Relaxed structures from a DFT study of Ni substituting for Si at the metastable form of the coincidence interface of Si-terminated NiSi2(111) with N-terminated TiN(111)

They can include metastable forms and reference structures, such as a clean host or a free molecule. Learned potentials proposed many of the starting structures, and made any amorphous part.

A slab (N48Ni37Si71Ti36), relaxed in r2SCAN with the first 45 atoms held:
192
Lattice="9.52 3.2978 0 -7.616 6.5957 0 0 0 37.06" pbc="T T F"
Ti 0.23 1.734 12.432
Ti 2.212 3.739 12.417
Ti -0.53 4.455 12.404
Ti -3.425 4.989 12.533
Ti -6.394 5.539 12.548
Ti -2.58 2.3 12.554
Ti 7.956 2.834 12.62
Ti 5.018 3.283 12.619
Ti 4.136 5.991 12.556
Ti 1.374 6.605 12.563
Ti -1.523 7.114 12.591
Ti -4.482 7.619 12.559
N 1.815 2.122 13.595
N -0.968 2.896 13.588
N 1.079 4.915 13.586
N 6.617 3.94 13.657
N -1.768 5.422 13.721
N 0.097 7.712 13.653
N -2.883 8.163 13.653
N 0.018 0.171 13.757
N -3.869 3.402 13.806
N 3.673 4.339 13.753
N -4.79 5.954 13.805
N 2.978 7.175 13.816
Si -5.063 4.414 14.689
Si 0.92 1.249 14.901
Si -1.271 4.122 14.89
Si 2.285 4.577 14.89
Si 6.45 4.294 15.331
Si 0.495 7.688 15.328
Si -3.096 7.839 15.33
Ni -3.22 3.271 15.869
Ni -4.995 6.576 15.873
Ni 2.54 6.683 15.871
Ni 0.652 3.313 16.087
Ni 8.339 3.252 16.106
Ni 4.474 3.402 16.109
Ni -1.339 6.583 16.13
Si -1.232 2.18 16.622
Si 2.574 2.246 16.631
Si 0.606 5.511 16.635
Si 6.363 2.216 16.683
Si -3.17 5.428 16.709
Si 4.391 5.565 16.71
Si 2.633 8.836 16.715
N 0.004 0.007 6.516
N 4.776 1.659 6.526
N 1.918 2.204 6.501
N -0.951 2.757 6.5
N -3.806 3.308 6.519
N 6.666 3.854 6.528
N 3.822 4.407 6.516
N 0.964 4.966 6.5
N -1.897 5.514 6.512
N -4.75 6.053 6.518
N 2.866 7.162 6.52
N 0.007 7.716 6.527
Ti 1.592 0.561 7.322
Ti -1.262 1.108 7.331
Ti 3.501 2.761 7.33
Ti 0.643 3.31 7.298
Ti -2.212 3.861 7.318
Ti -5.069 4.409 7.335
Ti 5.408 4.957 7.342
Ti 2.549 5.506 7.323
Ti -0.311 6.06 7.326
Ti -3.167 6.612 7.337
Ti 1.593 8.252 7.343
Ti 6.355 2.21 7.362
N 0.315 1.655 8.839
N 2.24 3.852 8.838
N -0.625 4.42 8.835
N -2.549 2.211 8.867
N 7.932 2.769 8.886
N 5.084 3.298 8.885
N -3.481 4.961 8.879
N -6.343 5.509 8.884
N 4.133 6.053 8.883
N 1.288 6.622 8.866
N -1.567 7.162 8.881
N -4.426 7.69 8.865
Ti 0.003 0.01 10.014
Ti 1.913 2.192 9.978
Ti -0.959 2.765 9.973
Ti -3.813 3.313 10.035
Ti 3.82 4.407 10.013
Ti 0.976 4.97 9.973
Ti -1.896 5.514 9.998
Ti -4.752 6.047 10.036
Ti 2.873 7.166 10.043
Ti 6.653 3.863 10.066
Ti 0.024 7.722 10.062
Ti -2.845 8.24 10.06
N 1.581 0.55 11.249
N 0.642 3.308 11.178
N -2.216 3.877 11.239
N 2.562 5.499 11.249
N 6.355 2.213 11.346
N 3.509 2.708 11.268
N -5.07 4.408 11.297
N 8.212 4.427 11.269
N 5.385 4.946 11.3
N -0.27 6.093 11.259
N -3.146 6.6 11.29
N 1.592 8.277 11.301
Si -3.193 3.298 18.177
Si -5.033 6.576 18.178
Si 2.563 6.648 18.18
Si 0.654 3.312 18.302
Si 8.322 3.318 18.314
Si 4.426 3.359 18.316
Si -1.277 6.566 18.331
Ni -1.29 2.227 19.033
Ni 2.565 2.158 19.025
Ni 6.36 2.223 19.016
Ni 0.683 5.543 19.031
Ni -3.181 5.467 19.075
Ni 4.436 5.553 19.081
Ni 2.595 8.808 19.087
Si 0.64 1.12 19.798
Si -1.241 4.417 19.791
Si 2.551 4.389 19.773
Si 6.344 4.425 19.805
Si -3.15 7.684 19.802
Si 0.66 7.726 19.805
Si -5.063 4.415 19.863
Si -1.264 2.22 21.366
Si 2.566 2.177 21.354
Si 6.36 2.224 21.361
Si -3.17 5.495 21.38
Si 0.664 5.525 21.356
Si 4.455 5.529 21.385
Si 2.564 8.803 21.392
Ni 0.639 1.112 22.139
Ni -1.238 4.431 22.117
Ni 2.557 4.373 22.084
Ni 6.357 4.423 22.148
Ni -3.139 7.691 22.135
Ni 0.634 7.724 22.145
Ni -5.066 4.419 22.201
Si -3.142 3.33 22.925
Si 0.646 3.312 22.899
Si 4.461 3.296 22.907
Si 8.257 3.319 22.938
Si -5.056 6.628 22.941
Si 2.536 6.581 22.868
Si -1.25 6.611 22.961
Si 2.555 4.371 24.431
Si 0.651 1.112 24.499
Si -5.067 4.43 24.509
Si -1.254 4.429 24.476
Si 6.374 4.425 24.495
Si -3.133 7.702 24.49
Si 0.629 7.72 24.492
Ni 2.514 6.551 25.132
Ni -3.146 3.345 25.228
Ni 0.642 3.313 25.193
Ni 4.474 3.298 25.208
Ni 8.26 3.328 25.269
Ni -5.04 6.648 25.259
Ni -1.247 6.609 25.299
Si 4.448 5.519 25.937
Si 2.559 8.763 25.913
Si -1.271 2.228 26.069
Si 2.567 2.242 26.081
Si 6.377 2.228 26.091
Si -3.172 5.54 26.126
Si 0.642 5.495 26.094
Si 0.631 3.247 27.49
Si 2.51 6.543 27.512
Si -3.168 3.385 27.62
Si 4.521 3.364 27.596
Si -1.259 6.646 27.704
Si -5.081 6.74 27.738
Si 8.39 3.356 27.77
Ni 4.425 5.566 28.136
Ni 2.666 8.642 28.092
Ni -1.332 2.307 28.334
Ni 6.419 2.276 28.367
Ni 2.648 2.382 28.355
Ni -3.187 5.561 28.434
Ni 0.648 5.579 28.385
Ni 0.676 1.026 28.886
Si -3.137 7.802 29.087
Si -1.276 4.47 29.16
Si 6.295 4.519 29.161
Si 0.733 7.775 29.174
Si -5.035 4.383 29.339
Si 2.646 4.555 29.349
Ni 0.684 3.41 29.616
Si 2.516 9.096 30.314
Si 4.533 5.545 30.547

A slab (N48Ni37Si71Ti36), relaxed in r2SCAN with the first 45 atoms held:
192
Lattice="9.52 3.2978 0 -7.616 6.5957 0 0 0 37.06" pbc="T T F"
Ti 0.23 1.734 12.432
Ti 2.212 3.739 12.417
Ti -0.53 4.455 12.404
Ti -3.425 4.989 12.533
Ti -6.394 5.539 12.548
Ti -2.58 2.3 12.554
Ti 7.956 2.834 12.62
Ti 5.018 3.283 12.619
Ti 4.136 5.991 12.556
Ti 1.374 6.605 12.563
Ti -1.523 7.114 12.591
Ti -4.482 7.619 12.559
N 1.815 2.122 13.595
N -0.968 2.896 13.588
N 1.079 4.915 13.586
N 6.617 3.94 13.657
N -1.768 5.422 13.721
N 0.097 7.712 13.653
N -2.883 8.163 13.653
N 0.018 0.171 13.757
N -3.869 3.402 13.806
N 3.673 4.339 13.753
N -4.79 5.954 13.805
N 2.978 7.175 13.816
Si -5.063 4.414 14.689
Si 0.92 1.249 14.901
Si -1.271 4.122 14.89
Si 2.285 4.577 14.89
Si 6.45 4.294 15.331
Si 0.495 7.688 15.328
Si -3.096 7.839 15.33
Ni -3.22 3.271 15.869
Ni -4.995 6.576 15.873
Ni 2.54 6.683 15.871
Ni 0.652 3.313 16.087
Ni 8.339 3.252 16.106
Ni 4.474 3.402 16.109
Ni -1.339 6.583 16.13
Si -1.232 2.18 16.622
Si 2.574 2.246 16.631
Si 0.606 5.511 16.635
Si 6.363 2.216 16.683
Si -3.17 5.428 16.709
Si 4.391 5.565 16.71
Si 2.633 8.836 16.715
N 0.004 0.007 6.516
N 4.776 1.659 6.526
N 1.918 2.204 6.501
N -0.951 2.757 6.5
N -3.806 3.308 6.519
N 6.666 3.854 6.528
N 3.822 4.407 6.516
N 0.963 4.966 6.5
N -1.897 5.514 6.512
N -4.75 6.053 6.518
N 2.866 7.162 6.52
N 0.007 7.715 6.527
Ti 1.592 0.561 7.322
Ti -1.262 1.108 7.331
Ti 3.501 2.761 7.33
Ti 0.643 3.31 7.298
Ti -2.212 3.861 7.318
Ti -5.069 4.409 7.335
Ti 5.408 4.957 7.342
Ti 2.549 5.506 7.322
Ti -0.311 6.06 7.326
Ti -3.167 6.612 7.337
Ti 1.592 8.252 7.342
Ti 6.355 2.21 7.362
N 0.315 1.654 8.839
N 2.24 3.852 8.838
N -0.625 4.42 8.835
N -2.549 2.211 8.867
N 7.933 2.769 8.886
N 5.084 3.298 8.885
N -3.481 4.96 8.879
N -6.343 5.509 8.884
N 4.133 6.053 8.883
N 1.289 6.622 8.866
N -1.567 7.162 8.881
N -4.426 7.69 8.865
Ti 0.003 0.01 10.014
Ti 1.914 2.192 9.978
Ti -0.959 2.765 9.973
Ti -3.813 3.312 10.035
Ti 3.819 4.407 10.013
Ti 0.976 4.97 9.973
Ti -1.896 5.514 9.998
Ti -4.751 6.046 10.036
Ti 2.873 7.166 10.043
Ti 6.653 3.863 10.066
Ti 0.024 7.722 10.062
Ti -2.845 8.24 10.06
N 1.58 0.55 11.249
N 0.642 3.308 11.178
N -2.216 3.877 11.239
N 2.562 5.499 11.249
N 6.355 2.213 11.346
N 3.509 2.708 11.268
N -5.07 4.408 11.297
N 8.212 4.426 11.269
N 5.385 4.945 11.3
N -0.27 6.092 11.259
N -3.146 6.6 11.29
N 1.592 8.277 11.301
Si -3.193 3.296 18.176
Si -5.029 6.577 18.18
Si 2.565 6.644 18.176
Si 0.659 3.307 18.3
Si 8.323 3.315 18.314
Si 4.43 3.36 18.316
Si -1.276 6.559 18.33
Ni -1.287 2.226 19.029
Ni 2.573 2.164 19.033
Ni 6.364 2.215 19.013
Ni 0.688 5.536 19.023
Ni -3.18 5.461 19.081
Ni 4.434 5.551 19.087
Ni 2.598 8.803 19.078
Si 0.649 1.116 19.788
Si -1.234 4.416 19.791
Si 2.551 4.394 19.79
Si 6.347 4.42 19.796
Si -3.146 7.679 19.805
Si 0.666 7.716 19.799
Si -5.063 4.413 19.871
Si 0.669 5.521 21.349
Si -1.256 2.218 21.358
Si 2.577 2.187 21.361
Si 6.363 2.212 21.356
Si -3.167 5.489 21.386
Si 4.453 5.531 21.392
Si 2.571 8.794 21.383
Ni 0.655 1.106 22.115
Ni -1.228 4.43 22.12
Ni 2.553 4.392 22.12
Ni 6.363 4.415 22.128
Ni -3.132 7.684 22.143
Ni 0.643 7.709 22.131
Ni -5.07 4.419 22.217
Si -3.135 3.323 22.905
Si 0.65 3.297 22.903
Si 4.462 3.296 22.895
Si 8.272 3.306 22.894
Si 2.537 6.597 22.926
Si -5.049 6.626 22.957
Si -1.236 6.608 22.968
Si 0.675 1.089 24.467
Si -5.057 4.433 24.529
Si -1.233 4.435 24.476
Si 2.541 4.392 24.471
Si 6.364 4.411 24.459
Si -3.126 7.696 24.497
Si 0.648 7.693 24.483
Ni -3.127 3.341 25.19
Ni 0.642 3.271 25.203
Ni 4.466 3.301 25.185
Ni 8.28 3.296 25.186
Ni 2.525 6.589 25.231
Ni -5.029 6.643 25.292
Ni -1.227 6.61 25.314
Si 4.467 5.516 25.912
Si -1.301 2.185 26.015
Si 2.609 8.785 26.028
Si 2.585 2.238 26.09
Si 6.358 2.224 26.083
Si -3.131 5.538 26.11
Si 0.655 5.462 26.099
Si 0.537 3.114 27.497
Si 8.403 3.221 27.458
Si -3.197 3.385 27.558
Si 4.457 3.396 27.574
Si 2.418 6.614 27.7
Si -1.145 6.663 27.788
Si -5.067 6.761 27.802
Ni 4.437 5.6 28.085
Ni -1.499 2.15 28.301
Ni 2.722 8.771 28.283
Ni 2.628 2.394 28.395
Ni 6.298 2.412 28.371
Ni 0.669 5.232 28.374
Ni -3.12 5.576 28.386
Ni 0.641 7.727 28.697
Ni 0.59 1.194 28.856
Si -1.329 4.346 29.08
Si -5.004 4.373 29.148
Si -3.123 7.796 29.098
Si 6.161 4.54 29.313
Si 2.745 4.588 29.276
Si 8.309 3.23 29.808
Si 0.784 3.206 29.959
Si 4.463 5.681 30.566
